Relaxed point defects in Zn2V2O7 (C2/c)

Each is one defect in a periodic cell, named by the atoms that it adds and removes. Nearby atoms may have rearranged, and its site needn't be the most stable one. Unless it was free, the lattice is the bulk crystal's, which may come from another functional.

Mn in place of one Zn atom (MnO56V16Zn15, charge +3, atomic moments summing to 1.9 μB), loosely relaxed in r2SCAN:
88
Lattice="-3.7511 0 -9.3889 7.4703 -8.262 -0.0018 -7.4703 -8.262 0.0018" pbc="T T T"
Zn 2.317 -7.672 -9.274
Zn -1.458 -11.789 -9.202
Zn -5.192 -7.64 -9.215
Zn -1.39 -3.523 -9.192
O -3.334 -15.77 -8.381
O -7.037 -11.63 -8.432
O 0.427 -11.516 -8.438
O -3.331 -7.433 -8.421
O -2.582 -13.124 -8.253
O -6.33 -8.949 -8.333
O -2.472 -4.802 -8.268
O 1.164 -8.831 -8.232
O -2.156 -10.191 -8.137
O -5.944 -6.049 -8.131
O 1.644 -5.98 -8.099
O -2.146 -1.829 -7.994
V -6.355 -10.367 -7.461
V -2.633 -14.552 -7.414
V 1.104 -10.307 -7.446
V -2.572 -6.247 -7.441
O -0.865 -6.745 -7.05
O -4.693 -10.809 -7.018
O -8.477 -6.759 -6.967
O -4.663 -2.473 -6.982
V 0.75 -6.216 -6.685
V -3.023 -10.347 -6.646
V -6.774 -6.266 -6.633
V -3.052 -1.997 -6.579
O -7.266 -10.164 -6
O 0.22 -10.13 -5.981
O -3.444 -6.012 -5.982
O -3.626 -14.39 -5.904
O 0.665 -13.086 -5.799
O -3.015 -8.911 -5.799
O 0.683 -4.82 -5.806
O -2.298 -11.598 -5.701
O -6.019 -7.479 -5.68
O 4.28 -8.695 -5.614
O 1.613 -7.477 -5.627
O -2.362 -3.2 -5.629
Zn -0.466 -11.816 -4.882
Zn -4.186 -7.666 -4.871
Mn 3.165 -7.602 -4.888
Zn -0.452 -3.492 -4.893
Zn -3.257 -12.928 -4.572
Zn -6.972 -8.88 -4.502
Zn -3.308 -4.75 -4.475
Zn 0.373 -8.949 -4.438
O 2.353 -8.9 -3.803
O -1.433 -4.873 -3.754
O -1.481 -13.211 -3.734
O -5.129 -9.127 -3.724
O -0.643 -7.517 -3.711
O -4.425 -3.373 -3.665
O -4.498 -11.845 -3.587
O -8.165 -7.612 -3.629
O 3.497 -6.565 -3.518
O -0.186 -10.551 -3.38
O -4.008 -6.351 -3.397
O -0.219 -2.241 -3.386
V -0.748 -14.444 -2.777
V -4.476 -10.381 -2.755
V 3.027 -10.238 -2.773
V -0.734 -6.12 -2.792
O -2.792 -9.975 -2.38
O 0.968 -5.691 -2.357
O 0.902 -13.96 -2.349
O 4.667 -9.825 -2.344
V -1.116 -10.335 -1.927
V 2.58 -6.2 -1.94
V -4.901 -6.141 -1.93
V -1.119 -2.052 -1.934
O -1.624 -6.357 -1.351
O -1.677 -14.646 -1.322
O -5.343 -10.512 -1.254
O 2.117 -10.459 -1.35
O -4.918 -7.558 -1.05
O -1.174 -3.483 -1.084
O -1.064 -11.734 -1.022
O -0.47 -9.027 -1.016
O 2.516 -7.586 -1.045
O 3.325 -4.986 -1.028
O -4.209 -4.874 -0.979
O -0.422 -0.818 -0.959
Zn -2.288 -12.982 -0.231
Zn -6.043 -8.885 -0.223
Zn 1.333 -8.881 -0.175
Zn -2.367 -4.734 -0.203

Mn in place of one Zn atom (MnO56V16Zn15, charge +1, atomic moments summing to 3.8 μB), relaxed in r2SCAN:
88
Lattice="-3.7511 0 -9.3889 7.4703 -8.262 -0.0018 -7.4703 -8.262 0.0018" pbc="T T T"
Zn -1.474 -11.785 -9.2
Zn 2.313 -7.654 -9.218
Zn -5.176 -7.642 -9.204
Zn -1.4 -3.519 -9.199
O -3.298 -15.739 -8.427
O -7.037 -11.602 -8.413
O 0.376 -11.6 -8.418
O -3.337 -7.466 -8.409
O 1.189 -8.951 -8.323
O -6.323 -8.93 -8.32
O -2.522 -4.815 -8.309
O -2.581 -13.097 -8.231
O -2.156 -10.177 -8.113
O -5.874 -6.016 -8.097
O 1.637 -6.024 -8.1
O -2.142 -1.895 -8.087
V 1.116 -10.382 -7.466
V -2.593 -6.246 -7.451
V -2.596 -14.553 -7.426
V -6.354 -10.353 -7.447
O -8.416 -6.762 -7.052
O -0.931 -6.752 -7.06
O -4.691 -2.654 -7.083
O -4.69 -10.811 -7.017
V 0.718 -6.239 -6.654
V -3.065 -2.121 -6.659
V -3.023 -10.364 -6.626
V -6.75 -6.248 -6.633
O 0.25 -10.154 -5.99
O -7.257 -10.148 -5.988
O -3.475 -6.018 -5.987
O -3.481 -14.437 -5.882
O 0.649 -13.088 -5.765
O -3.027 -8.938 -5.759
O 4.266 -8.912 -5.817
O 0.648 -4.817 -5.786
O -2.314 -11.62 -5.68
O -6.022 -7.475 -5.68
O 1.462 -7.459 -5.681
O -2.331 -3.297 -5.662
Zn -0.469 -11.774 -4.877
Zn -4.182 -7.643 -4.883
Zn -0.469 -3.51 -4.891
Mn 3.299 -7.634 -4.845
Zn -3.281 -12.971 -4.499
Zn -6.999 -8.866 -4.497
Zn 0.453 -8.857 -4.517
Zn -3.286 -4.728 -4.502
O 2.397 -8.92 -3.768
O -1.461 -13.171 -3.699
O -4.488 -11.725 -3.652
O -5.159 -9.037 -3.702
O -8.21 -7.59 -3.665
O -1.45 -4.885 -3.704
O -4.43 -3.387 -3.655
O -0.647 -7.538 -3.63
O -0.178 -10.483 -3.396
O 3.384 -6.357 -3.431
O -3.992 -6.337 -3.402
O -0.224 -2.241 -3.386
V -0.752 -14.436 -2.774
V -4.465 -10.304 -2.77
V 3.029 -10.246 -2.767
V -0.752 -6.127 -2.741
O 0.913 -13.991 -2.352
O -2.78 -9.894 -2.383
O 4.678 -9.837 -2.337
O 0.893 -5.638 -2.256
V -1.109 -10.305 -1.943
V -4.885 -6.157 -1.936
V 2.551 -6.133 -1.907
V -1.111 -2.04 -1.925
O -1.652 -14.647 -1.317
O -5.34 -10.499 -1.293
O 2.119 -10.46 -1.331
O -1.682 -6.367 -1.31
O -1.109 -11.725 -1.058
O -4.885 -7.576 -1.056
O -0.446 -9.041 -0.989
O 2.538 -7.561 -1.049
O -4.217 -4.886 -0.983
O 3.33 -4.91 -1.002
O -1.167 -3.457 -1.045
O -0.412 -0.784 -0.987
Zn -2.297 -12.994 -0.194
Zn -6.036 -8.884 -0.213
Zn 1.385 -8.859 -0.176
Zn -2.365 -4.734 -0.197

Mn in place of one Zn atom (MnO56V16Zn15, charge -1, atomic moments summing to 3.8 μB), loosely relaxed in r2SCAN:
88
Lattice="-3.7511 0 -9.3889 7.4703 -8.262 -0.0018 -7.4703 -8.262 0.0018" pbc="T T T"
Zn -1.44 -11.775 -9.197
Zn 2.315 -7.653 -9.204
Zn -5.178 -7.645 -9.196
Zn -1.405 -3.52 -9.197
O -3.313 -15.742 -8.418
O -7.033 -11.609 -8.4
O 0.405 -11.605 -8.413
O -3.336 -7.485 -8.399
O -2.606 -13.06 -8.328
O -6.354 -8.921 -8.343
O 1.139 -8.928 -8.342
O -2.584 -4.813 -8.348
O -2.123 -10.147 -8.091
O -5.845 -6.005 -8.087
O 1.629 -6.018 -8.091
O -2.11 -1.904 -8.114
V -2.608 -14.493 -7.463
V 1.116 -10.355 -7.463
V -2.619 -6.232 -7.462
V -6.355 -10.341 -7.448
O -8.408 -6.678 -7.059
O -0.949 -6.689 -7.057
O -4.686 -2.563 -7.072
O -4.683 -10.767 -7.017
V -3.012 -2.127 -6.659
V -3.008 -10.339 -6.618
V -6.742 -6.23 -6.628
V 0.716 -6.228 -6.639
O -3.485 -14.313 -5.975
O 0.234 -10.157 -5.987
O -7.263 -10.15 -5.987
O -3.505 -6.02 -5.997
O 4.425 -8.96 -5.785
O 0.691 -13.08 -5.733
O -2.309 -11.612 -5.681
O -3.004 -8.925 -5.717
O -6.033 -7.49 -5.691
O 1.428 -7.478 -5.69
O 0.683 -4.814 -5.745
O -2.314 -3.367 -5.686
Zn -0.469 -11.781 -4.882
Mn 3.289 -7.657 -4.874
Zn -4.2 -7.649 -4.884
Zn -0.475 -3.519 -4.887
Zn -3.276 -12.983 -4.504
Zn -7.016 -8.868 -4.5
Zn 0.45 -8.875 -4.504
Zn -3.287 -4.74 -4.501
O -1.449 -13.158 -3.694
O -4.491 -11.719 -3.674
O -5.177 -9.031 -3.697
O 2.322 -9.024 -3.718
O -8.217 -7.585 -3.678
O -1.45 -4.898 -3.699
O -4.488 -3.458 -3.671
O -0.677 -7.564 -3.641
O -0.21 -10.501 -3.389
O -3.976 -6.363 -3.401
O 3.453 -6.337 -3.383
O -0.23 -2.245 -3.392
V -0.748 -14.437 -2.768
V -4.478 -10.307 -2.774
V 2.986 -10.312 -2.768
V -0.744 -6.149 -2.745
O 0.925 -14.01 -2.354
O -2.796 -9.9 -2.369
O 4.666 -9.892 -2.354
O 0.908 -5.673 -2.301
V -1.121 -10.306 -1.93
V -4.87 -6.168 -1.932
V 2.58 -6.136 -1.908
V -1.129 -2.048 -1.931
O -1.642 -14.637 -1.302
O -5.365 -10.5 -1.306
O 2.087 -10.486 -1.303
O -1.665 -6.369 -1.299
O -1.112 -11.723 -1.034
O -0.45 -9.032 -0.987
O -4.87 -7.585 -1.034
O 2.566 -7.564 -1.028
O -4.189 -4.892 -0.989
O 3.32 -4.885 -0.981
O -1.135 -3.466 -1.039
O -0.435 -0.781 -0.995
Zn -2.308 -12.995 -0.191
Zn -6.059 -8.868 -0.203
Zn 1.396 -8.863 -0.192
Zn -2.345 -4.729 -0.193

Mn in place of one Zn atom (MnO56V16Zn15, atomic moments summing to 4.8 μB), loosely relaxed in r2SCAN:
88
Lattice="-3.7511 0 -9.3889 7.4703 -8.262 -0.0018 -7.4703 -8.262 0.0018" pbc="T T T"
Zn -1.435 -11.774 -9.2
Zn 2.313 -7.652 -9.205
Zn -5.168 -7.646 -9.2
Zn -1.415 -3.519 -9.202
O -3.314 -15.731 -8.419
O -7.045 -11.603 -8.398
O 0.404 -11.606 -8.409
O -3.331 -7.479 -8.402
O -2.589 -13.06 -8.317
O -6.328 -8.93 -8.329
O 1.157 -8.938 -8.327
O -2.576 -4.813 -8.333
O -2.124 -10.147 -8.087
O -5.852 -6.015 -8.089
O 1.621 -6.023 -8.096
O -2.117 -1.903 -8.113
V -2.604 -14.494 -7.459
V 1.122 -10.366 -7.458
V -2.615 -6.235 -7.456
V -6.349 -10.351 -7.449
O -8.408 -6.697 -7.061
O -0.949 -6.703 -7.053
O -4.686 -2.584 -7.067
O -4.68 -10.8 -7.031
V -3.013 -2.133 -6.659
V -3.011 -10.354 -6.623
V -6.747 -6.235 -6.632
V 0.714 -6.231 -6.64
O -3.484 -14.318 -5.974
O -7.249 -10.152 -5.991
O 0.238 -10.159 -5.988
O -3.504 -6.027 -5.992
O 4.416 -8.961 -5.793
O 0.676 -4.813 -5.756
O 0.678 -13.08 -5.748
O -2.305 -11.61 -5.682
O -3.029 -8.936 -5.738
O -6.038 -7.483 -5.685
O 1.43 -7.471 -5.687
O -2.307 -3.361 -5.686
Zn -0.466 -11.779 -4.881
Mn 3.291 -7.66 -4.874
Zn -4.202 -7.649 -4.884
Zn -0.471 -3.52 -4.884
Zn -3.28 -12.985 -4.506
Zn -7.017 -8.868 -4.501
Zn 0.451 -8.872 -4.506
Zn -3.286 -4.739 -4.505
O -1.451 -13.164 -3.696
O -4.468 -11.713 -3.655
O -5.177 -9.036 -3.703
O 2.32 -9.03 -3.727
O -8.199 -7.578 -3.657
O -1.451 -4.904 -3.7
O -4.466 -3.456 -3.651
O -0.677 -7.565 -3.632
O -0.226 -10.495 -3.391
O -3.982 -6.363 -3.396
O 3.456 -6.341 -3.384
O -0.24 -2.235 -3.398
V -0.745 -14.426 -2.765
V -4.475 -10.296 -2.767
V 2.991 -10.303 -2.764
V -0.741 -6.147 -2.748
O -2.8 -9.866 -2.356
O 4.665 -9.86 -2.352
O 0.923 -13.986 -2.348
O 0.911 -5.671 -2.308
V -1.13 -10.299 -1.932
V -4.874 -6.162 -1.933
V 2.58 -6.136 -1.912
V -1.136 -2.037 -1.936
O -1.641 -14.634 -1.306
O -5.367 -10.496 -1.306
O 2.096 -10.482 -1.297
O -1.654 -6.368 -1.3
O -4.89 -7.582 -1.052
O -1.158 -3.457 -1.052
O -1.142 -11.718 -1.048
O -0.443 -9.041 -0.986
O 2.563 -7.564 -1.041
O -4.18 -4.904 -0.989
O 3.317 -4.889 -0.983
O -0.437 -0.779 -0.993
Zn -2.318 -12.996 -0.187
Zn -6.067 -8.869 -0.199
Zn 1.4 -8.862 -0.189
Zn -2.339 -4.732 -0.19

Mn in place of one Zn atom (MnO56V16Zn15, charge +2, atomic moments summing to 2.9 μB), loosely relaxed in r2SCAN:
88
Lattice="-3.7511 0 -9.3889 7.4703 -8.262 -0.0018 -7.4703 -8.262 0.0018" pbc="T T T"
Zn 2.31 -7.668 -9.253
Zn -1.473 -11.788 -9.203
Zn -5.17 -7.638 -9.206
Zn -1.388 -3.515 -9.196
O -3.317 -15.752 -8.418
O -7.031 -11.611 -8.421
O 0.392 -11.556 -8.433
O -3.318 -7.454 -8.403
O -6.321 -8.933 -8.323
O 1.164 -8.889 -8.283
O -2.447 -4.832 -8.271
O -2.567 -13.121 -8.233
O -2.16 -10.186 -8.126
O -5.904 -6.031 -8.114
O 1.645 -6 -8.082
O -2.151 -1.876 -8.059
V -6.353 -10.353 -7.452
V 1.1 -10.343 -7.461
V -2.602 -14.57 -7.426
V -2.548 -6.267 -7.43
O -4.69 -2.586 -7.059
O -4.692 -10.807 -7.012
O -8.439 -6.789 -7.019
O -0.86 -6.776 -7.013
V -3.023 -10.356 -6.634
V -6.761 -6.261 -6.636
V 0.765 -6.236 -6.643
V -3.075 -2.076 -6.642
O -7.262 -10.153 -5.992
O 0.234 -10.139 -5.983
O -3.441 -6.023 -5.983
O -3.532 -14.436 -5.884
O 0.637 -13.092 -5.785
O -3.016 -8.923 -5.778
O 4.242 -8.83 -5.761
O 0.679 -4.818 -5.793
O -2.319 -11.614 -5.685
O -6.016 -7.474 -5.678
O -2.351 -3.25 -5.655
O 1.602 -7.481 -5.637
Zn -0.478 -11.792 -4.878
Zn -4.181 -7.655 -4.875
Mn 3.231 -7.616 -4.879
Zn -0.466 -3.497 -4.898
Zn -3.289 -12.952 -4.526
Zn -6.989 -8.868 -4.497
Zn 0.431 -8.911 -4.463
Zn -3.3 -4.733 -4.497
O 2.397 -8.908 -3.783
O -1.487 -13.188 -3.711
O -5.145 -9.069 -3.71
O -0.619 -7.519 -3.667
O -1.448 -4.876 -3.737
O -4.432 -3.384 -3.66
O -4.51 -11.768 -3.627
O -8.194 -7.595 -3.646
O 3.351 -6.414 -3.491
O -0.176 -10.521 -3.382
O -4.007 -6.336 -3.404
O -0.218 -2.241 -3.387
V -0.757 -14.433 -2.772
V -4.469 -10.332 -2.764
V 3.034 -10.246 -2.771
V -0.752 -6.116 -2.765
O 0.9 -13.962 -2.354
O -2.781 -9.94 -2.38
O 4.677 -9.839 -2.342
O 0.898 -5.614 -2.279
V -1.108 -10.323 -1.929
V -4.901 -6.142 -1.939
V 2.533 -6.135 -1.926
V -1.111 -2.054 -1.93
O -1.668 -14.644 -1.314
O -5.343 -10.502 -1.278
O 2.121 -10.458 -1.341
O -1.664 -6.367 -1.333
O -4.914 -7.561 -1.061
O 2.502 -7.553 -1.063
O -1.169 -3.479 -1.066
O -1.081 -11.732 -1.032
O -0.454 -9.035 -0.998
O -4.217 -4.879 -0.982
O 3.331 -4.931 -1.024
O -0.42 -0.807 -0.972
Zn -2.296 -12.989 -0.206
Zn -6.04 -8.887 -0.224
Zn 1.37 -8.869 -0.182
Zn -2.371 -4.735 -0.199
